Relaxed surfaces of Hg4MgIn2Te8 (I-4m2)

Miller indices refer to the conventional cell with roughly a = 9.0 Å, c = 12.7 Å. A slab's termination, or an adsorbate's site, needn't be the most stable one. Unless it was free, the lattice is the bulk crystal's, which may come from another functional.

A (112) slab (12 Hg, 6 In, 3 Mg and 24 Te atoms), relaxed in r2SCAN+rVV10 with the first 23 atoms held:
45
Lattice="9.0009 0 0 0 12.7985 0 0 0 28.3925" pbc="T T F"
Hg 6.7 6.399 11.725
Te 0.235 11.049 11.67
In 2.439 6.399 11.93
Te 4.727 11.183 11.913
In 2.406 0 11.963
Te 0.118 4.784 11.979
Hg 7.146 0 12.167
Te 4.61 4.65 12.222
Te 2.722 1.75 14.131
Te 6.98 8.015 14.141
Hg 0.197 2.886 14.196
Mg 4.697 9.599 14.196
Hg 0.197 9.913 14.196
Te 6.672 1.75 14.262
Te 2.414 8.015 14.251
Hg 2.248 0 16.226
Te 4.784 4.65 16.17
In 6.988 0 16.43
Te 0.276 4.784 16.413
In 6.956 6.399 16.463
Te 4.667 11.183 16.48
Hg 2.695 6.399 16.667
Te 0.159 11.049 16.722
Te 4.69 4.488 7.339
Te 0.167 4.525 7.377
In 6.892 5.831 8.186
Hg 2.505 5.869 8.194
Te 2.424 1.351 9.521
Te 6.987 1.334 9.641
Te 7.186 8.209 9.566
Te 2.078 8.125 9.714
Mg 0.181 2.976 9.792
Hg 4.738 2.877 10.011
Hg 4.624 9.003 10.103
Hg 4.77 9.003 18.289
Hg 4.656 2.877 18.382
Mg 0.213 2.976 18.601
Te 7.317 8.125 18.678
Te 2.407 1.334 18.752
Te 2.208 8.209 18.827
Te 6.971 1.351 18.872
In 2.502 5.831 20.206
Hg 6.89 5.869 20.198
Te 0.226 4.525 21.016
Te 4.704 4.488 21.053

A (100) slab (12 Hg, 6 In, 3 Mg and 24 Te atoms), relaxed in r2SCAN+rVV10:
45
Lattice="9.0499 0 0 0 12.6594 0 0 0 28.3383" pbc="T T F"
Te 4.525 1.635 7.2
Te 0 1.744 7.298
Hg 2.248 0.369 8.102
Hg 6.802 0.369 8.102
Te 2.254 4.895 9.407
Te 6.796 4.895 9.407
Mg 4.525 3.265 9.471
Te 2.512 10.752 9.65
Te 6.538 10.752 9.65
In 0 3.259 9.699
In 0 9.847 10.262
Te 4.525 8.01 11.705
Te 4.525 1.59 11.795
Hg 2.148 12.654 11.783
Hg 6.902 12.654 11.783
Hg 2.562 6.035 11.948
Hg 6.488 6.035 11.948
Te 0 7.697 11.963
Te 0 1.733 12.086
In 4.525 3.154 14.169
Te 2.047 4.439 14.169
Te 7.002 4.439 14.169
In 4.525 9.268 14.169
Mg 0 9.364 14.169
Te 2.265 11.025 14.169
Te 6.785 11.025 14.169
Te 0 1.733 16.252
Hg 2.562 6.035 16.39
Hg 6.488 6.035 16.39
Te 0 7.697 16.375
Te 4.525 1.59 16.544
Te 4.525 8.01 16.634
Hg 2.148 12.654 16.556
Hg 6.902 12.654 16.556
In 0 9.847 18.076
In 0 3.259 18.64
Te 2.512 10.752 18.689
Te 6.538 10.752 18.689
Mg 4.525 3.265 18.867
Te 2.254 4.895 18.932
Te 6.796 4.895 18.932
Hg 2.248 0.369 20.236
Hg 6.802 0.369 20.236
Te 0 1.744 21.041
Te 4.525 1.635 21.138

A (001) slab (8 Hg, 4 In, 2 Mg and 16 Te atoms), relaxed in r2SCAN+rVV10:
30
Lattice="9.0499 0 0 0 9.0499 0 0 0 26.9994" pbc="T T F"
Hg 6.652 2.05 8.558
Te 2.339 4.344 8.632
Te 6.711 4.706 8.632
Hg 2.397 7 8.558
Te 2.248 0.553 8.703
Te 6.802 8.497 8.703
In 0 0 10.265
Mg 0 4.525 10.26
In 4.525 4.525 10.481
Te 4.56 2.011 11.701
Te 4.49 7.039 11.701
Te 8.973 2.292 11.942
Te 0.077 6.758 11.942
Hg 2.428 2.504 13.406
Hg 6.622 6.546 13.406
Hg 6.546 2.428 13.593
Hg 2.504 6.622 13.593
Te 2.292 0.077 15.058
Te 6.758 8.973 15.058
Te 2.011 4.49 15.299
Te 7.039 4.56 15.299
In 4.525 4.525 16.518
In 0 0 16.734
Mg 4.525 0 16.739
Te 8.497 2.248 18.297
Te 0.553 6.802 18.297
Te 4.706 2.339 18.368
Hg 2.05 2.397 18.441
Te 4.344 6.711 18.368
Hg 7 6.652 18.441

A (101) slab (8 Hg, 4 In, 2 Mg and 16 Te atoms), relaxed in r2SCAN+rVV10 with the first 11 atoms held:
30
Lattice="9.0009 0 0 4.4512 7.8232 0 0 0 28.8973" pbc="T T F"
Te 11.333 6.591 11.537
Te 9.02 2.654 11.627
Te 6.767 6.527 11.627
Te 4.512 2.624 11.903
In 11.308 6.577 14.365
Hg 9.099 2.931 14.532
Hg 7.048 6.459 14.532
Te 4.686 0.353 15.132
Te 2.624 3.898 15.132
Te 6.574 3.823 15.239
Te 0.178 0.103 15.254
Te 7.46 0.722 7.811
Hg 11.327 4.215 7.832
Te 4.316 6.127 7.811
Hg 9.265 7.76 7.832
Te 2.455 1.428 7.859
Te 8.69 5.054 7.852
Hg 6.657 1.424 10.559
Hg 4.53 5.081 10.559
Mg 9.041 5.258 10.623
In 2.317 1.348 10.684
Hg 4.601 0.006 17.931
Hg 2.281 3.996 17.931
In 6.925 4.028 18.025
Mg 0.096 0.056 18.085
Te 2.36 1.373 19.005
Te 6.86 1.422 19.105
Te 4.628 5.259 19.105
Te 9.129 5.309 19.155
In 4.469 2.599 21.018

A (110) slab (8 Hg, 4 In, 2 Mg and 16 Te atoms), relaxed in r2SCAN+rVV10 with the first 11 atoms held:
30
Lattice="9.0009 0 0 -0.0984 9.0003 0 0 0 26.8246" pbc="T T F"
Te 8.922 2.217 11.985
Te -0.019 6.783 11.985
Te 4.413 1.974 12.119
Te 4.489 7.026 12.119
Hg 4.451 4.5 13.255
Mg -0.049 4.5 13.569
Hg 0 0 13.883
Te 2.526 0.065 15.019
Te 6.377 8.935 15.019
Te 6.669 4.445 15.154
Te 2.234 4.555 15.154
Hg 4.451 4.5 8.418
Te 2.146 0.144 8.553
Te 1.786 4.518 8.619
Te 7.117 4.482 8.619
Te 6.757 8.857 8.553
Mg 4.5 0 9.891
Hg 6.681 2.156 10.289
Hg 2.222 6.845 10.289
In 2.147 2.288 10.365
In 6.755 6.712 10.365
In 2.362 2.253 16.812
In 6.54 6.747 16.812
Hg 6.432 2.03 16.922
Hg 2.47 6.971 16.922
Te 8.968 2.612 18.351
Te -0.066 6.388 18.351
Hg 0 0 18.573
Te 4.36 2.3 18.662
Te 4.542 6.701 18.662

A (213) slab (16 Hg, 8 In, 4 Mg and 32 Te atoms), relaxed in r2SCAN+rVV10 with the first 29 atoms held:
60
Lattice="9.0009 0 0 -4.4512 19.7182 0 0 0 28.136" pbc="T T F"
In 6.89 2.564 11.519
Hg 4.648 12.121 11.607
Te -1.827 11 11.802
Te 4.569 1.003 11.936
Te 2.122 11.03 11.93
Te 0.061 0.927 12.203
Hg 4.648 6.502 12.924
Mg 0.148 6.196 12.996
In 2.406 16.059 13.012
Te 0.235 14.289 13.126
Hg -1.855 16.106 13.211
Te 2.43 4.641 13.304
Te 4.727 14.475 13.332
Te 6.866 4.666 13.411
Hg 6.7 9.775 14.241
In 2.439 9.821 14.44
Hg 0.197 19.378 14.528
Te 2.722 18.257 14.723
Te 0.118 8.26 14.857
Te -2.329 18.287 14.851
Te 4.61 8.185 15.124
Hg 0.197 13.759 15.845
In 2.406 3.598 15.933
Mg 4.697 13.454 15.917
Te 0.235 1.828 16.047
Hg 7.146 3.645 16.132
Te -2.021 11.899 16.225
Te 4.727 2.014 16.253
Te 2.414 11.924 16.332
Te -4.284 19.44 7.43
Te 0.192 19.374 7.483
In 2.4 1.124 8.011
Hg 6.931 1.163 7.957
Te 2.738 3.751 8.832
Te 6.538 3.74 8.934
Hg 0.139 4.339 9.048
Te 4.744 6.975 10.078
Mg 0.191 18.444 10.224
Te 0.296 7.104 10.302
Te 2.429 16.834 10.297
Te -2.005 16.843 10.401
Hg 4.739 18.379 10.487
In 6.95 8.545 10.664
Hg 2.779 8.711 10.775
Hg 2.209 2.454 11.463
Hg 0.188 6.508 17.189
Hg 2.459 17.099 17.349
In -2.048 17.028 17.392
Te 2.759 5.833 17.647
Te 6.614 5.929 17.787
Te 4.707 15.444 17.85
Te 0.213 15.496 17.963
Hg 0.16 0.645 18.67
Mg 4.651 0.804 18.814
Te -2.004 18.994 19.422
Te 2.421 19.057 19.39
Hg 2.366 4.023 19.703
In 6.942 3.96 19.726
Te 4.668 2.891 20.809
Te 0.168 2.928 20.859

A (102) slab (16 Hg, 8 In, 4 Mg and 32 Te atoms), relaxed in r2SCAN+rVV10 with the first 22 atoms held:
60
Lattice="9.0499 0 0 0 22.0876 0 0 0 24.7138" pbc="T T F"
Te 0 2.627 10.895
Te 4.525 13.707 10.87
In 0 16.472 10.914
Mg 4.525 16.486 10.933
Te 4.525 2.992 11.008
In 0 5.455 10.952
Te 0 13.689 11.251
Te 2.474 6.211 12.033
Te 6.576 6.211 12.033
Hg 2.484 20.335 12.102
Hg 6.565 20.335 12.102
Te 2.284 17.428 12.281
Te 6.766 17.428 12.281
Hg 2.04 8.928 12.357
Hg 7.009 8.928 12.357
Mg 0 1.734 13.526
In 4.525 1.72 13.507
Te 4.525 9.963 13.488
In 4.525 12.791 13.546
Te 0 21.043 13.463
Te 0 10.328 13.602
Te 4.525 21.025 13.845
Te 4.916 6.041 7.954
Te 0.288 6.131 8.239
Hg 2.2 17.422 8.185
Te 4.86 17.342 8.261
Te 8.625 17.398 8.322
Mg 7.032 7.591 8.682
In 2.832 7.323 9.097
In 4.718 20.08 9.271
Te 1.898 20.894 9.368
Te 7.46 20.956 9.399
Te 1.417 9.744 9.58
Te 5.896 9.847 9.702
Hg 6.54 1.292 10.248
Hg 7.194 12.115 10.154
Hg 2.464 1.335 10.263
Hg 2.301 12.196 10.31
Te 1.994 13.786 14.418
Te 6.786 2.838 14.78
Hg 2.427 5.269 14.814
Hg 6.786 6.052 14.816
Te 6.59 14.202 14.776
Te 2.272 2.453 15.004
Hg 2.166 16.549 15.099
Hg 6.336 17.577 15.139
In 0.045 8.911 16.047
Mg 4.483 8.958 16.137
In 0.299 19.94 16.143
Te 0.103 6.166 16.247
Hg 2.179 12.011 16.346
Hg 6.787 12.061 16.282
Te 4.534 6.235 16.373
Te 8.833 17.213 16.406
Hg 6.973 0.804 16.478
Te 4.023 17.87 16.726
Te 2.906 20.38 17.091
Te 6.831 9.764 17.597
Te 2.234 9.77 17.727
Te 7.357 20.778 17.919

A (102) slab (16 Hg, 8 In, 4 Mg and 32 Te atoms), relaxed in r2SCAN+rVV10 with the first 22 atoms held:
60
Lattice="9.0499 0 0 0 22.0876 0 0 0 24.7138" pbc="T T F"
Te 0 2.627 10.895
Te 4.525 13.707 10.87
In 0 16.472 10.914
Mg 4.525 16.486 10.933
Te 4.525 2.992 11.008
In 0 5.455 10.952
Te 0 13.689 11.251
Te 2.474 6.211 12.033
Te 6.576 6.211 12.033
Hg 2.484 20.335 12.102
Hg 6.565 20.335 12.102
Te 2.284 17.428 12.281
Te 6.766 17.428 12.281
Hg 2.04 8.928 12.357
Hg 7.009 8.928 12.357
Mg 0 1.734 13.526
In 4.525 1.72 13.507
Te 4.525 9.963 13.488
In 4.525 12.791 13.546
Te 0 21.043 13.463
Te 0 10.328 13.602
Te 4.525 21.025 13.845
Te 4.919 6.092 7.939
Te 4.842 16.938 8.134
Hg 2.217 17.207 8.161
Te 0.311 6.152 8.251
Te 8.647 17.411 8.348
Mg 7.055 7.624 8.657
In 2.842 7.35 9.106
Te 2.065 20.91 9.355
Te 7.298 20.93 9.375
Te 1.415 9.76 9.575
Te 5.91 9.855 9.713
In 4.694 19.503 9.814
Hg 6.4 1.22 10.163
Hg 2.48 1.336 10.21
Hg 7.184 12.138 10.154
Hg 2.307 12.21 10.297
Te 1.992 13.741 14.432
Te 6.784 2.826 14.788
Hg 2.45 5.234 14.827
Hg 6.807 6.031 14.81
Te 6.623 14.159 14.763
Te 2.273 2.435 15.022
Hg 2.041 16.563 14.999
Hg 6.348 17.491 15.098
In 0.055 8.898 16.043
Mg 4.487 8.941 16.132
In 0.376 19.95 16.115
Te 0.122 6.155 16.241
Hg 6.789 12.037 16.296
Te 4.554 6.221 16.369
Hg 2.193 11.989 16.375
Te 8.805 17.231 16.44
Hg 7.067 0.817 16.502
Te 4.05 17.623 16.699
Te 3.01 20.127 17.142
Te 6.839 9.736 17.6
Te 2.242 9.735 17.736
Te 7.618 20.889 18.029
